Relaxed surfaces of AlGe2Si2As (P3m1)

Miller indices refer to the conventional cell with roughly a = 3.9 Å, c = 19.5 Å. A slab's termination, or an adsorbate's site, needn't be the most stable one. Unless it was free, the lattice is the bulk crystal's, which may come from another functional.

A (10-11) slab (16 Al, 16 As, 32 Ge and 32 Si atoms), relaxed in r2SCAN with the first 36 atoms held:
96
Lattice="7.9017 0 0 1.9754 19.7255 0 0 0 26.1544" pbc="T T F"
As 3.951 14.197 10.742
As 7.902 14.197 10.742
Ge 3.951 1.245 10.776
Ge 7.902 1.245 10.776
Ge 1.975 7.74 10.762
Ge 5.926 7.74 10.762
Si 1.975 1.832 12.038
Si 5.926 1.832 12.038
Si 3.951 8.321 12.023
Si 7.902 8.321 12.023
Al 1.975 14.866 12.017
Al 5.926 14.866 12.017
Ge 3.951 10.69 12.44
Ge 7.902 10.69 12.44
As 1.975 17.246 12.437
As 5.926 17.246 12.437
Ge 1.975 4.2 12.455
Ge 5.926 4.2 12.455
Si 3.951 4.778 13.715
Si 7.902 4.778 13.715
Si 1.975 11.265 13.699
Si 5.926 11.265 13.699
Al 3.951 17.931 13.715
Al 7.902 17.931 13.715
Ge 1.975 0.651 14.146
Ge 5.926 0.651 14.146
Ge 3.951 7.147 14.132
Ge 7.902 7.147 14.132
As 1.975 13.603 14.111
As 5.926 13.603 14.111
Si 3.951 1.238 15.408
Si 7.902 1.238 15.408
Si 1.975 7.728 15.393
Si 5.926 7.728 15.393
Al 3.951 14.272 15.387
Al 7.902 14.272 15.387
Ge 2.01 2.278 7.014
Ge 5.962 2.33 7.007
As 5.912 14.93 6.985
As 1.959 14.964 6.986
Ge 7.954 8.5 7.086
Si 3.192 5.945 7.155
Si 9.019 12.842 7.427
Si 6.77 12.822 7.455
Si 0.927 6.374 7.67
Al 2 0.052 7.835
Al 5.925 0.151 7.93
Ge 3.89 8.039 7.854
Al 3.939 15.212 8.42
Al 7.886 15.214 8.422
Si 3.978 2.34 8.601
Si 7.938 2.357 8.597
Si 6.036 8.831 8.6
Si 1.877 8.998 8.645
As 3.948 17.713 9.033
As 7.891 17.778 9.049
Ge 3.929 4.708 9.123
Ge 7.91 4.723 9.11
Ge 5.955 11.234 9.065
Ge 1.929 11.345 9.102
Si 5.925 5.374 10.326
Si 3.953 11.866 10.305
Al 1.971 18.507 10.342
Al 5.922 18.507 10.35
Si 1.985 5.363 10.388
Si 7.885 11.857 10.386
Ge 3.925 3.618 15.79
Ge 5.893 10.124 15.781
As 7.939 16.662 15.771
Ge 7.915 3.594 15.866
Ge 2.003 10.097 15.86
As 3.927 16.658 15.946
Si 5.876 3.984 17.113
Si 7.855 10.468 17.107
Si 2.016 4.127 17.167
Si 3.997 10.586 17.199
Al 6.024 17.18 17.174
Al 1.882 17.322 17.247
Ge 5.928 6.356 17.464
Ge 1.979 6.572 17.531
As 7.911 12.858 17.461
Ge 5.951 19.637 17.494
Ge 7.89 0.134 17.586
As 3.955 13.067 17.602
Si 4.056 7.588 18.242
Si 2.092 1.136 18.267
Si 5.817 1.188 18.306
Si 7.804 7.575 18.251
Al 1.862 14.088 18.366
Al 6.052 14.069 18.378
Ge 2.644 3.149 19.315
Ge 4.631 9.583 19.308
Ge 7.264 9.595 19.296
Ge 5.278 3.201 19.375
As 6.636 16.135 19.405
As 9.16 16.147 19.41

A (11-20) slab (12 Al, 12 As, 24 Ge and 24 Si atoms), relaxed in r2SCAN:
72
Lattice="6.8431 0 0 0 19.4265 0 0 0 23.7972" pbc="T T F"
As 2.207 15.168 6.645
As 4.495 18.534 6.619
Ge 6.731 12.113 6.692
Ge 2.209 5.76 6.754
Ge 4.469 8.933 6.764
Ge 0.014 2.531 6.866
Al 4.286 16.256 7.324
Al 6.567 0.114 7.379
Si 4.288 6.667 7.541
Si 6.54 9.858 7.529
Si 1.981 12.997 7.455
Si 2.059 3.499 7.558
Al 1.222 15.969 8.773
Al 3.522 19.292 8.776
Si 5.812 3.224 8.934
Si 1.249 6.412 8.912
Si 3.511 9.619 8.9
Si 5.804 12.782 8.85
As 5.759 15.166 8.919
As 1.231 18.407 8.907
Ge 3.564 2.351 8.972
Ge 5.825 5.616 8.984
Ge 1.244 8.814 8.967
Ge 3.519 12.023 8.968
As 2.327 15.182 10.849
As 4.629 18.453 10.848
Ge 0.092 2.379 10.906
Si 2.358 3.208 10.924
Ge 2.363 5.621 10.895
Si 4.632 6.438 10.941
Ge 4.62 8.85 10.899
Si 0.054 9.642 10.922
Ge 0.057 12.05 10.874
Si 2.345 12.809 10.937
Al 4.633 16.026 10.937
Al 0.094 19.307 10.933
Ge 3.514 2.379 12.891
Si 5.78 3.208 12.874
Ge 5.784 5.621 12.902
Si 1.211 6.438 12.856
Ge 1.198 8.85 12.898
Si 3.475 9.642 12.876
Ge 3.478 12.05 12.924
Si 5.767 12.809 12.861
As 5.749 15.182 12.948
Al 1.212 16.026 12.86
As 1.207 18.453 12.95
Al 3.516 19.307 12.864
Ge 0.142 2.351 14.826
Ge 2.404 5.616 14.813
Ge 4.666 8.814 14.83
Ge 0.098 12.023 14.83
Si 2.39 3.224 14.863
Si 4.67 6.412 14.886
Si 0.089 9.619 14.897
Si 2.383 12.782 14.947
As 2.337 15.166 14.878
As 4.653 18.407 14.89
Al 4.643 15.969 15.024
Al 0.101 19.292 15.021
Si 5.48 3.499 16.24
Si 0.866 6.667 16.256
Si 3.119 9.858 16.268
Si 5.403 12.997 16.342
Al 3.145 0.114 16.418
Al 0.864 16.256 16.473
Ge 3.436 2.531 16.931
Ge 5.63 5.76 17.043
Ge 1.048 8.933 17.034
Ge 3.309 12.113 17.105
As 5.629 15.168 17.152
As 1.073 18.534 17.178

A (10-11) slab (16 Al, 16 As, 32 Ge and 32 Si atoms), relaxed in r2SCAN with the first 36 atoms held:
96
Lattice="7.9017 0 0 1.9754 19.7255 0 0 0 27.4148" pbc="T T F"
Si 1.975 1.832 12.038
Si 5.926 1.832 12.038
Si 3.951 8.321 12.023
Si 7.902 8.321 12.023
Al 1.975 14.866 12.017
Al 5.926 14.866 12.017
Ge 3.951 10.69 12.44
Ge 7.902 10.69 12.44
As 1.975 17.246 12.437
As 5.926 17.246 12.437
Ge 1.975 4.2 12.455
Ge 5.926 4.2 12.455
Si 3.951 4.778 13.715
Si 7.902 4.778 13.715
Si 1.975 11.265 13.699
Si 5.926 11.265 13.699
Al 3.951 17.931 13.715
Al 7.902 17.931 13.715
Ge 1.975 0.651 14.146
Ge 5.926 0.651 14.146
Ge 3.951 7.147 14.132
Ge 7.902 7.147 14.132
As 1.975 13.603 14.111
As 5.926 13.603 14.111
Si 3.951 1.238 15.408
Si 7.902 1.238 15.408
Si 1.975 7.728 15.393
Si 5.926 7.728 15.393
Al 3.951 14.272 15.387
Al 7.902 14.272 15.387
Ge 3.951 3.606 15.825
Ge 7.902 3.606 15.825
Ge 1.975 10.097 15.81
Ge 5.926 10.097 15.81
As 3.951 16.652 15.806
As 7.902 16.652 15.806
Ge 5.927 2.366 7.083
As 1.983 14.846 7.054
As 5.912 14.842 7.055
Ge 3.948 7.39 7.44
Si 6.749 12.754 7.503
Si 9.047 12.759 7.502
Ge 2.007 1.585 7.805
Al 5.923 0.183 8.098
Ge 7.901 7.51 8.22
Al 7.898 15.337 8.407
Al 3.949 15.391 8.488
Si 4.002 2.709 8.637
Si 7.875 2.658 8.608
Si 2.097 8.632 8.601
Si 5.801 8.629 8.601
As 3.951 17.877 8.799
Ge 3.94 5.166 9.028
Ge 1.954 11.083 9.017
Ge 5.95 11.08 9.03
As 7.899 17.766 9.096
Ge 7.921 5.097 9.181
Si 3.947 11.794 10.259
Si 7.908 11.803 10.314
Al 2.09 18.462 10.259
Al 5.81 18.465 10.263
Si 2.026 5.431 10.438
Si 5.884 5.411 10.418
Ge 3.939 1.287 10.712
Ge 7.911 1.288 10.718
As 3.95 14.165 10.673
As 7.902 14.197 10.689
Ge 5.931 7.74 10.841
Ge 1.972 7.757 10.844
Si 1.984 4.151 17.049
Si 5.93 3.846 17.121
Al 1.918 17.376 17.147
Al 5.985 17.379 17.146
Si 3.988 10.459 17.21
Si 7.871 10.557 17.166
Ge 5.931 6.337 17.383
Ge 3.961 0.19 17.548
Ge 7.896 0.184 17.547
Ge 1.979 6.52 17.463
As 3.957 12.961 17.59
As 7.891 13.056 17.654
Si 5.935 1.448 18.242
Al 2.042 14.224 18.456
Al 5.854 14.246 18.455
Si 3.993 6.774 18.745
Si 7.893 6.621 18.81
Ge 6.993 8.872 18.813
Si 1.978 0.566 18.882
Ge 1.912 3.21 19.296
Ge 4.549 9.196 19.381
As 1.816 16.407 19.424
As 6.088 16.423 19.429
Al 3.949 17.657 19.497
Ge 6.086 3.421 19.615
Si 3.968 4.51 19.56
Si 8.027 4.664 20.375

A (01-18) slab (12 Al, 12 As, 24 Ge and 24 Si atoms), relaxed in r2SCAN with the first 24 atoms held:
72
Lattice="3.9509 0 0 0 33.5655 0 0 0 23.9855" pbc="T T F"
Ge 0 7.01 10.921
Si 1.975 8.401 10.931
As 0 1.333 11.037
Al 1.975 2.782 10.966
Ge 0 12.583 10.95
Si 1.975 13.969 10.968
Ge 0 18.151 10.986
Si 1.975 19.539 11.002
Ge 0 23.721 11.02
Si 1.975 25.106 11.041
Al 1.975 30.709 11.027
As 0 29.27 11.085
Al 0 5.572 12.946
Ge 1.975 9.8 12.901
Si 0 11.191 12.911
Ge 1.975 15.373 12.931
Si 0 16.759 12.948
As 1.975 4.123 13.017
Ge 1.975 20.942 12.967
Si 0 22.329 12.982
Ge 1.975 26.512 13.001
Si 0 27.896 13.021
Al 0 33.5 13.007
As 1.975 32.06 13.065
Ge 0 1.324 6.78
Ge 0 6.95 6.777
Ge 0 12.49 6.787
Ge 0 17.986 6.784
As 0 29.055 6.831
As 0 23.403 6.861
Si 1.975 2.459 7.516
Si 1.975 8.086 7.493
Al 1.975 30.268 7.506
Si 1.975 13.611 7.565
Si 1.975 19.101 7.572
Al 1.975 24.591 7.551
Al 0 0.043 8.923
Si 0 5.695 8.897
Si 0 11.274 8.916
Ge 1.975 4.315 8.953
Ge 1.975 9.896 9.003
Ge 1.975 15.453 9.042
Si 0 16.836 8.961
Ge 1.975 20.953 9.048
Si 0 22.336 9.027
Al 0 27.926 8.996
As 1.975 32.117 9.031
As 1.975 26.464 9.086
Si 1.975 13.862 14.845
Ge 0 12.531 14.914
Ge 0 18.125 14.936
Si 1.975 19.487 14.907
Si 1.975 25.074 14.943
As 0 1.34 15.047
As 0 6.977 14.967
Al 1.975 8.419 15.023
Ge 0 23.707 14.965
Ge 0 29.34 14.973
Al 1.975 2.82 15.122
Si 1.975 30.741 15.053
Ge 1.975 15.726 16.293
Ge 1.975 26.973 16.349
Ge 1.975 21.34 16.354
Si 0 33.018 16.413
Al 0 5.181 16.556
Al 0 10.694 16.555
Si 0 16.859 17.021
Si 0 22.481 17.076
Si 0 28.105 17.077
As 1.975 9.524 17.247
Ge 1.975 31.896 17.209
As 1.975 3.997 17.267

A (01-11) slab (8 Al, 8 As, 16 Ge and 16 Si atoms), relaxed in r2SCAN with the first 20 atoms held:
48
Lattice="3.9509 0 0 -1.9754 19.7255 0 0 0 27.8295" pbc="T T F"
Si 0 4.008 11.315
Ge 1.975 9.719 11.467
Si 1.975 7.35 11.884
Ge 0 13.064 12.036
Si 0 10.695 12.453
As 1.975 16.373 12.611
Si 1.975 14.034 13.023
As 1.975 0.092 13.162
Al 0 17.438 13.582
Ge 0 3.619 13.699
Al 0 1.173 14.13
Ge 1.975 6.969 14.267
Si 1.975 4.601 14.684
Ge 0 10.312 14.837
Si 0 7.943 15.254
Ge 1.975 13.658 15.405
Si 1.975 11.289 15.823
As 0 16.967 15.981
Si 0 14.628 16.393
As 0 0.686 16.532
Ge 0 1.051 7.413
Ge 0 8.675 7.802
Si 1.975 2.46 7.989
Ge 1.975 4.843 8.172
Si 0 6.249 8.543
Si 1.975 9.603 8.931
As 0 15.626 8.92
Ge 1.975 12.011 9.111
Si 0 13.346 9.641
As 1.975 19.257 9.614
Al 1.975 16.648 10.019
Ge 1.975 3.044 10.39
Al 1.975 0.483 10.707
Ge 0 6.351 10.944
Ge 1.975 4.249 17.013
Al 1.975 18.003 16.999
Al 1.975 1.808 17.416
Ge 0 7.679 17.73
Si 0 5.225 18.036
Ge 1.975 10.83 18.252
Si 0 12.114 18.608
Ge 0 14.497 18.812
Si 1.975 8.47 18.921
Al 0 3.278 19.543
As 1.975 17.758 19.49
Al 0 19.14 19.682
As 1.975 1.836 20.017
Si 1.975 15.234 20.099

A (11-21) slab (12 Al, 12 As, 24 Ge and 24 Si atoms), relaxed in r2SCAN with the first 28 atoms held:
72
Lattice="6.8431 0 0 3.4216 19.5267 0 0 0 25.4685" pbc="T T F"
Ge 6.843 2.057 10.567
Si 2.281 2.849 10.647
Ge 2.281 5.242 10.891
Si 4.562 6.026 10.97
Ge 4.562 8.419 11.214
Si 6.843 9.205 11.294
Ge 6.843 11.598 11.537
Si 2.281 12.379 11.616
As 9.124 14.741 11.857
Al 4.562 15.617 11.946
As 4.562 18.021 12.19
Al 6.843 18.913 12.281
Ge 3.422 1.857 12.532
Si 5.703 2.65 12.613
Ge 5.703 5.042 12.856
Si 1.141 5.826 12.936
Ge 7.984 8.219 13.179
Si 3.422 9.005 13.259
Ge 3.422 11.399 13.502
Si 5.703 12.179 13.582
As 5.703 14.541 13.822
Al 7.984 15.417 13.911
As 7.984 17.821 14.155
Al 3.422 18.713 14.246
Ge 6.843 1.657 14.497
Si 2.281 2.45 14.578
Ge 2.281 4.842 14.821
Si 4.562 5.626 14.901
Ge 4.316 8.856 7.04
Ge 2.409 4.894 7.098
Ge 6.642 12.063 7.334
Si 4.115 6.499 7.683
As 8.956 15.174 7.653
Si 6.405 9.721 7.929
As 4.341 18.552 7.955
Si 8.7 12.91 8.242
Ge 3.23 2.59 8.399
Al 4.191 16.182 8.43
Al 2.988 0.04 8.672
Ge 5.836 5.487 8.937
Si 1.306 6.168 8.944
Si 5.379 3.201 9.15
Ge 8.037 8.584 9.235
Si 3.471 9.401 9.282
Ge 3.465 11.805 9.586
Si 5.774 12.548 9.569
Al 8.005 15.802 9.848
As 5.704 14.943 9.872
As 7.931 18.285 10.134
Al 3.422 19.095 10.207
Ge 4.652 8.023 15.155
Si 6.981 8.723 15.331
Ge 6.905 11.163 15.464
Si 2.347 11.928 15.618
As 9.128 14.329 15.802
Al 4.607 15.086 15.986
As 4.6 17.548 16.113
Ge 6.014 4.477 16.333
Al 6.857 18.507 16.327
Ge 3.228 1.496 16.535
Si 5.547 2.204 16.535
Si 3.046 8.863 16.693
Si 1.314 5.106 17.014
Si 5.336 12.017 17.027
Ge 7.928 7.686 17.444
Al 7.655 15.292 17.473
Ge 3.238 11.06 17.722
Al 9.993 18.5 17.776
Ge 0.439 1.389 17.937
As 5.585 14.126 18.039
Si 2.146 3.009 18.243
As 7.866 17.538 18.397

A (0001) slab (2 Al, 2 As, 4 Ge and 4 Si atoms), relaxed in r2SCAN with the first 4 atoms held:
12
Lattice="3.9509 0 0 -1.9754 3.4216 0 0 0 30.9419" pbc="T T F"
Ge 0 0 13.349
Si 0 2.281 14.134
As 0 2.281 16.508
Al 1.975 1.141 17.388
Ge 0 2.281 7.068
Si 1.975 1.141 7.741
Ge 1.975 1.141 10.165
Si 0 0 10.942
As 1.975 1.141 19.816
Al 0 0 20.687
Ge 0 0 23.188
Si 0 2.281 23.799

A (11-22) slab (12 Al, 12 As, 24 Ge and 24 Si atoms), relaxed in r2SCAN with the first 28 atoms held:
72
Lattice="6.8431 0 0 0 19.8242 0 0 0 25.5617" pbc="T T F"
Ge 3.422 1.239 10.7
Ge 0 11.031 10.675
Si 2.281 11.799 10.832
Si 5.703 2.019 10.858
Ge 5.703 4.376 11.338
As 2.281 14.126 11.305
Si 1.141 5.148 11.495
Al 4.562 14.989 11.48
Ge 1.141 7.505 11.974
As 4.562 17.357 11.962
Si 3.422 8.28 12.132
Al 0 18.235 12.141
Ge 0 0.845 12.635
Ge 3.422 10.637 12.611
Si 2.281 1.626 12.794
Si 5.703 11.406 12.767
As 5.703 13.733 13.241
Ge 2.281 3.982 13.274
Si 4.562 4.754 13.431
Al 1.141 14.595 13.416
Ge 4.562 7.111 13.91
As 1.141 16.963 13.898
Si 0 7.886 14.067
Al 3.422 17.842 14.076
Ge 0 10.243 14.547
Ge 3.422 0.451 14.571
Si 5.703 1.232 14.73
Si 2.281 11.012 14.703
As 2.048 14.905 7.22
Ge 5.804 4.353 7.537
Ge 0.815 8.318 7.823
As 4.308 18.265 7.797
Al 4.142 15.845 8.024
Si 1.586 12.752 8.119
Si 0.67 5.889 8.219
Ge 6.641 1.957 8.593
Al 6.38 19.211 8.604
Si 2.938 9.018 8.733
Ge 3.478 11.361 8.67
Si 6.113 12.248 8.694
Si 1.946 2.501 9.398
Ge 2.395 4.802 9.403
As 5.69 14.528 9.354
Al 1.126 15.411 9.442
Si 4.712 5.479 9.491
As 1.083 17.85 9.95
Ge 4.594 7.858 10.006
Si 0.041 8.675 10.148
Al 3.421 18.62 10.1
Ge 5.693 3.565 15.167
As 2.303 13.346 15.222
Si 1.098 4.427 15.322
Al 4.647 14.055 15.477
Ge 1.272 6.741 15.817
As 4.617 16.506 15.813
Si 3.568 7.478 16.072
Al 0.026 17.449 16.128
Ge 6.665 0.112 16.586
Si 2.127 0.856 16.645
Ge 2.588 3.148 16.626
Ge 3.261 9.833 16.624
Si 5.722 10.622 16.701
Al 0.833 14.109 17.023
Si 4.734 3.686 17.389
Si 6.577 7.545 17.427
As 5.604 12.945 17.428
Al 3.176 17.307 17.558
Ge 3.863 19.715 17.943
Ge 4.583 6.278 18.043
As 1.052 16.299 18.087
Ge 0.667 9.63 18.158
Si 5.556 1.475 18.396

A (10-10) slab (12 Al, 12 As, 24 Ge and 24 Si atoms), relaxed in r2SCAN with the first 24 atoms held:
72
Lattice="7.9017 0 0 0 19.4265 0 0 0 23.0441" pbc="T T F"
Ge 1.975 2.469 10.382
Ge 5.926 2.469 10.382
Si 1.975 9.654 10.382
Si 5.926 9.654 10.382
Ge 1.975 12.06 10.382
Ge 5.926 12.06 10.382
Al 1.975 19.412 10.382
Al 5.926 19.412 10.382
Si 0 3.266 11.522
Si 3.951 3.266 11.522
Ge 0 5.67 11.522
Ge 3.951 5.67 11.522
Si 0 12.844 11.522
Si 3.951 12.844 11.522
As 0 15.219 11.522
As 3.951 15.219 11.522
Si 1.975 6.459 12.663
Si 5.926 6.459 12.663
Ge 1.975 8.864 12.663
Ge 5.926 8.864 12.663
Al 1.975 16.099 12.663
Al 5.926 16.099 12.663
As 1.975 18.516 12.663
As 5.926 18.516 12.663
Ge 0.005 2.904 6.469
Ge 3.989 2.903 6.47
Ge 3.985 12.191 6.769
Si 7.149 9.73 7.123
Ge 7.802 11.913 7.527
Si 4.889 10.193 7.62
Al 3.988 0.854 7.659
Al 7.869 0.867 7.677
Ge 5.969 5.675 7.736
As 1.95 15.213 7.807
As 5.91 15.419 7.829
Si 1.996 3.159 7.992
Si 5.945 3.228 8.055
Si 2.042 12.86 8.1
Si 5.82 13.104 8.068
Ge 2 5.454 8.63
Al 0.008 15.923 9.084
Al 3.904 15.932 9.071
Si 4.133 6.386 9.193
Si 7.787 6.406 9.21
As 0 18.468 9.231
As 3.945 18.47 9.231
Ge 3.928 8.786 9.256
Ge 7.892 8.819 9.259
Ge 0.157 2.43 13.842
Ge 3.795 2.43 13.846
Ge 4.113 12.028 13.827
Ge 7.725 12.027 13.844
Si 3.985 9.587 13.858
Si 7.871 9.589 13.85
Al 3.896 19.35 13.895
Al 0.054 19.35 13.894
Si 5.927 3.272 14.366
Si 1.966 12.765 14.468
Ge 5.925 5.553 14.968
Ge 1.977 5.669 14.953
As 1.967 15.042 14.986
As 5.919 15.257 15.022
Si 1.975 3.232 15.276
Si 5.91 12.747 15.363
Si 4.011 6.873 15.481
Si 7.841 6.869 15.475
Al 0.07 16.421 15.59
Al 3.866 16.421 15.585
Ge 4.602 9.025 16.18
Ge 7.257 9.024 16.169
As 0.703 18.616 16.253
As 3.237 18.615 16.254

A (01-13) slab (8 Al, 8 As, 16 Ge and 16 Si atoms), relaxed in r2SCAN with the first 18 atoms held:
48
Lattice="3.9509 0 0 -1.9754 21.9716 0 0 0 26.0864" pbc="T T F"
Ge 1.975 12.261 10.984
Al 1.975 16.898 11.114
Ge 0 8.903 11.469
Si 0 13.488 11.626
Ge 1.975 5.546 11.953
Si 1.975 10.135 12.108
Ge 0 2.183 12.44
Si 0 6.776 12.593
As 0 20.633 13.01
Si 1.975 3.42 13.076
As 1.975 17.186 13.542
Al 1.975 21.959 13.6
Ge 0 13.86 14.01
Al 0 18.497 14.139
Ge 1.975 10.501 14.494
Si 1.975 15.086 14.652
Ge 0 7.145 14.978
Si 0 11.733 15.133
As 0 17.19 6.658
As 1.975 13.819 7.181
Al 1.975 17.926 7.776
Al 0 15.065 7.945
Ge 1.975 7.255 8.106
Ge 0 10.598 8.498
Si 1.976 11.952 8.564
Si -0.001 8.307 9.078
Ge 1.977 0.54 9.215
Ge -0.001 3.932 9.509
Si 1.975 5.281 9.524
Si 0.001 1.623 10.029
As 1.976 19.032 9.951
As 0 15.566 10.447
Al 0 20.393 10.471
Ge 1.978 3.918 15.427
Si 1.975 8.359 15.638
As 0.002 0.283 16.178
Si 0.002 5.063 16.161
Al 1.977 1.663 16.273
As 0.002 18.615 16.684
Al 1.977 19.935 16.737
Ge 1.975 15.549 17.015
Ge -0.003 11.961 17.599
Si 1.973 13.253 17.552
Ge 1.975 8.87 18.048
Si 0 16.547 18.071
Si 1.976 6.534 18.378
Ge 0.001 5.156 18.576
Si 0 9.948 18.91

A (01-12) slab (8 Al, 8 As, 16 Ge and 16 Si atoms), relaxed in r2SCAN with the first 24 atoms held:
48
Lattice="3.9509 0 0 0 20.5965 0 0 0 24.4574" pbc="T T F"
Ge 1.975 3.466 10.187
Ge 0 6.864 10.199
Ge 1.975 10.255 10.214
Ge 0 13.648 10.228
As 0 20.495 10.234
As 1.975 17.007 10.254
Al 1.975 1.123 11.012
Si 0 4.596 10.998
Si 1.975 7.986 11.013
Si 0 11.38 11.027
Si 1.975 14.767 11.043
Al 0 18.216 11.037
Ge 0 4.602 13.414
Ge 1.975 8.001 13.426
Ge 0 11.392 13.441
As 1.975 1.036 13.462
Ge 1.975 14.785 13.455
As 0 18.144 13.481
Al 0 2.26 14.239
Si 1.975 5.733 14.225
Si 0 9.123 14.24
Si 1.975 12.516 14.254
Si 0 15.904 14.27
Al 1.975 19.353 14.265
Ge 0 9.217 6.625
As 0 15.849 6.748
As 1.975 19.228 6.724
Ge 1.975 5.792 7.382
Ge 0 2.119 7.465
Ge 1.975 12.452 7.531
Si 1.975 3.449 7.728
Si 0 7.061 7.739
Al 1.975 16.98 7.684
Al 0 20.159 7.727
Si 1.975 10.093 7.773
Si 0 13.781 7.777
Ge 1.975 6.014 16.653
Ge 0 9.033 16.694
Ge 1.975 12.646 16.701
Ge 0 16.019 16.682
As 0 2.235 16.809
As 1.975 19.158 16.793
Si 1.975 10.312 16.945
Al 1.975 3.628 16.963
Al 0 20.459 17.02
Si 0 13.755 17.411
Si 0 6.869 17.788
Si 1.975 16.904 17.829

A (10-13) slab (16 Al, 16 As, 32 Ge and 32 Si atoms), relaxed in r2SCAN with the first 36 atoms held:
96
Lattice="7.9017 0 0 1.9754 21.9716 0 0 0 25.9068" pbc="T T F"
Si 3.951 9.225 10.836
Si 7.902 9.225 10.836
Ge 3.951 19.359 11.031
Ge 7.902 19.359 11.031
Si 3.951 5.339 11.363
Si 7.902 5.339 11.363
As 3.951 15.305 11.469
As 7.902 15.305 11.469
Si 3.951 1.448 11.887
Si 7.902 1.448 11.887
As 3.951 11.325 11.946
As 7.902 11.325 11.946
Si 1.975 19.531 12.412
Si 5.926 19.531 12.412
Ge 3.951 7.466 12.487
Ge 7.902 7.466 12.487
Al 1.975 15.565 12.896
Al 5.926 15.565 12.896
Ge 3.951 3.575 13.01
Ge 7.902 3.575 13.01
Al 1.975 11.57 13.365
Al 5.926 11.57 13.365
Ge 1.975 21.657 13.535
Ge 5.926 21.657 13.535
Si 1.975 7.627 13.862
Si 5.926 7.627 13.862
Ge 1.975 17.761 14.057
Ge 5.926 17.761 14.057
Si 1.975 3.741 14.388
Si 5.926 3.741 14.388
As 1.975 13.707 14.494
As 5.926 13.707 14.494
Si 3.951 21.821 14.912
Si 7.902 21.821 14.912
As 1.975 9.726 14.971
As 5.926 9.726 14.971
Ge 7.889 6.157 6.843
Ge 3.952 3.418 7.229
Ge 3.974 5.907 7.665
Si 5.234 10.929 7.823
Al 9.163 15.373 7.784
Al 6.619 15.268 7.856
Ge 7.9 3.854 7.955
Ge 1.984 20.379 7.964
Ge 5.922 20.378 7.953
Si 1.872 6.842 8.296
Si 6.042 6.895 8.326
As 5.879 17.478 8.349
As 2.035 17.535 8.371
Si 2.989 10.998 8.456
Si 2.088 3.098 8.84
Si 5.812 3.102 8.84
As 2.01 13.122 8.794
As 5.891 13.079 8.821
Si 3.959 21.022 9.322
Si 7.899 21.016 9.308
Ge 1.983 9.019 9.418
Ge 5.894 9.104 9.4
Al 7.899 17.199 9.81
Al 3.963 17.197 9.859
Ge 1.974 5.188 10.061
Ge 5.928 5.196 10.059
Al 7.903 13.136 10.273
Al 3.963 13.199 10.302
Ge 1.976 1.24 10.445
Ge 5.926 1.243 10.442
Ge 5.949 5.792 15.505
Ge 1.927 5.916 15.541
Si 3.946 18.079 15.494
Si 7.904 18.084 15.498
Al 3.954 13.904 15.934
Al 7.898 13.903 15.937
Ge 1.942 1.966 15.953
Ge 5.913 1.973 16.002
Al 4.007 9.636 16.48
Al 7.841 9.621 16.483
Ge 4.042 20.266 16.749
Ge 7.78 20.27 16.739
Si 3.977 5.912 16.877
Si 7.855 5.827 16.98
Ge 3.941 16.208 17.048
Ge 7.91 16.212 17.05
Si 1.965 21.334 17.341
Si 3.942 1.636 17.36
Si 7.901 1.827 17.351
As 3.949 11.928 17.64
As 7.904 11.923 17.638
Ge 3.036 3.794 17.958
Al 1.973 13.207 18.127
Al 5.929 13.19 18.138
Si 5.899 21.178 18.128
As 4.619 7.874 18.173
As 7.214 7.868 18.173
Si 5.927 15.609 18.2
Si 1.974 15.627 18.256
Ge 0.568 3.964 18.68

A (10-12) slab (16 Al, 16 As, 32 Ge and 32 Si atoms), relaxed in r2SCAN with the first 32 atoms held:
96
Lattice="7.9017 0 0 0 20.5965 0 0 0 26.0443" pbc="T T F"
Ge 1.975 6.466 11.277
Ge 5.926 6.466 11.277
As 0 16.706 11.256
As 3.951 16.706 11.256
Si 0 10.599 11.524
Si 3.951 10.599 11.524
Si 1.975 0.428 11.568
Si 5.926 0.428 11.568
As 0 12.839 12.312
As 3.951 12.839 12.312
Ge 1.975 2.696 12.367
Ge 5.926 2.696 12.367
Si 0 6.832 12.615
Si 3.951 6.832 12.615
Al 1.975 17.173 12.63
Al 5.926 17.173 12.63
Ge 0 9.101 13.414
Ge 3.951 9.101 13.414
Ge 1.975 19.515 13.455
Ge 5.926 19.515 13.455
Si 0 3.06 13.705
Si 3.951 3.06 13.705
Al 1.975 13.29 13.681
Al 5.926 13.29 13.681
Ge 0 5.329 14.504
Ge 3.951 5.329 14.504
As 1.975 15.569 14.484
As 5.926 15.569 14.484
Si 1.975 9.462 14.751
Si 5.926 9.462 14.751
Si 0 19.888 14.795
Si 3.951 19.888 14.795
Ge 7.894 10.649 6.885
Ge 3.955 10.659 6.899
Ge 1.977 0.59 7.077
Ge 5.918 0.66 7.215
Al 1.267 15.994 7.74
Si 0.812 5.912 7.842
Si 3.142 5.913 7.839
Al 6.618 15.977 7.761
As 5.875 18.247 7.854
As 2.017 18.269 7.873
Ge 3.972 8.173 8.008
Ge 7.885 8.172 8.005
Si 1.966 11.477 8.141
Si 5.933 11.49 8.179
Si 0.044 1.497 8.32
Si 3.901 1.501 8.332
As 2.003 13.883 8.904
As 5.9 13.882 8.924
Ge 0.047 3.908 9.07
Ge 3.907 3.912 9.068
Al 7.888 18.319 9.322
Si 1.975 7.962 9.423
Si 5.931 8.019 9.43
Al 3.955 18.311 9.364
Ge 1.975 10.277 10.23
Ge 5.927 10.275 10.238
Ge 3.954 0.029 10.277
Ge 7.899 0.033 10.271
Al 0.007 14.358 10.347
Al 3.944 14.387 10.348
Si 5.926 4.219 10.417
Si 1.979 4.198 10.511
Ge 7.872 1.608 15.631
As 5.915 11.731 15.585
Ge 3.969 1.578 15.711
As 1.964 11.703 15.733
Si 5.919 5.601 15.76
Si 1.989 5.741 15.81
Al 0.004 15.871 15.83
Al 3.952 15.961 15.861
Ge 5.95 7.836 16.45
Ge 7.891 18.242 16.517
Ge 1.926 8.001 16.631
Ge 3.988 18.347 16.631
Si 1.938 2.017 17.048
Si 5.968 1.903 17.126
Al 4.034 11.82 17.173
Al 7.789 11.791 17.17
Si 4.03 7.998 17.829
Ge 6.03 4.365 17.855
Ge 1.838 4.453 17.877
Si 7.788 7.935 17.943
As 3.956 14.535 17.958
As 7.829 14.499 17.951
Si 1.962 18.42 17.957
Si 5.987 18.574 17.993
Ge 0.99 0.059 18.344
Si 3.962 5.517 18.327
Al 1.916 15.894 18.312
Al 5.908 16.046 18.378
Ge 6.473 0.253 19.042
As 4.641 10.1 19.011
As 7.195 10.108 19.01
Si 7.848 5.597 19.079
